Relaxed structures: In0.5625Al0.4375As/In0.625Ga0.375As on InP(001)

Each layer is strained to the substrate's lattice, and an alloy is one quasirandom cell.

A superlattice of the two layers (Al11As48Ga7In30), relaxed in r2SCAN:
96
Lattice="8.3226 0 0 0 8.3226 0 0 0 35.6154" pbc="T T T"
Al 4.17 4.177 0.844
In 8.312 4.175 0.831
In 8.31 8.304 0.841
In 4.171 8.308 0.888
As 6.148 4.16 2.323
As 2.174 4.254 2.265
As 2.066 8.233 2.421
As 6.254 0.004 2.479
Al 6.231 6.194 3.74
In 2.091 2.134 3.804
Al 6.231 2.132 3.754
Al 2.092 6.19 3.758
As 4.168 6.138 5.105
As 8.316 6.123 5.087
As 4.287 2.178 5.234
As 8.199 2.186 5.215
Al 4.198 4.197 6.617
Al 8.287 4.195 6.615
In 4.201 8.281 6.619
In 8.278 8.279 6.618
As 2.081 4.168 7.904
As 6.243 4.28 8.026
As 2.087 0.005 8.115
As 6.229 8.219 8.239
In 2.101 2.15 9.584
In 6.229 2.146 9.585
In 2.099 6.184 9.585
Al 6.23 6.188 9.584
As 8.214 6.22 10.999
As 0.003 2.088 11.122
As 4.278 6.113 11.069
As 4.166 2.199 11.191
Al 4.201 4.197 12.606
In 8.281 4.196 12.63
In 4.201 8.281 12.561
In 8.276 8.274 12.617
As 2.186 4.286 14.003
As 6.132 4.166 14.142
As 2.103 8.203 14.101
As 6.209 8.32 14.239
In 2.119 2.113 15.473
Al 6.204 2.112 15.53
Al 2.119 6.21 15.511
Al 6.207 6.213 15.535
As 0.01 6.218 16.8
As 8.238 2.1 16.88
As 4.155 6.157 16.927
As 4.245 2.163 17.004
In -0.001 4.182 18.44
Ga 4.17 4.178 18.405
In 8.319 8.299 18.398
In 4.165 8.301 18.455
As 2.201 4.162 19.875
As 6.128 4.183 19.869
As 2.065 8.321 19.995
As 6.259 8.306 19.989
In 2.123 2.118 21.516
In 6.206 2.121 21.468
In 2.124 6.204 21.519
In 6.205 6.206 21.506
As 8.301 2.191 23.014
As 8.31 6.134 23.027
As 4.192 2.077 23.129
As 4.182 6.247 23.143
Ga 4.202 0.003 24.496
In 8.28 0.004 24.47
Ga 4.192 4.159 24.475
Ga 8.282 4.16 24.459
As 2.072 4.16 25.737
As 2.182 0.002 25.847
As 6.238 4.161 25.904
As 6.138 0.001 26.017
In 2.111 2.12 27.342
Ga 6.205 2.118 27.34
In 2.111 6.203 27.343
Ga 6.206 6.205 27.342
As 8.222 2.074 28.734
As 8.221 6.25 28.74
As 4.258 2.194 28.84
As 4.259 6.13 28.846
In 4.199 0.004 30.286
In 8.277 0.004 30.326
Ga 4.215 4.159 30.313
In 8.293 4.158 30.295
As 2.187 4.159 31.717
As 2.099 0.003 31.828
As 6.154 4.15 31.8
As 6.216 0.014 31.913
In 2.13 2.115 33.365
In 6.198 2.117 33.436
In 2.132 6.208 33.357
In 6.199 6.209 33.39
As 0.021 2.085 34.906
As 0.005 6.233 34.869
As 4.142 2.173 35.049
As 4.164 6.15 35.012
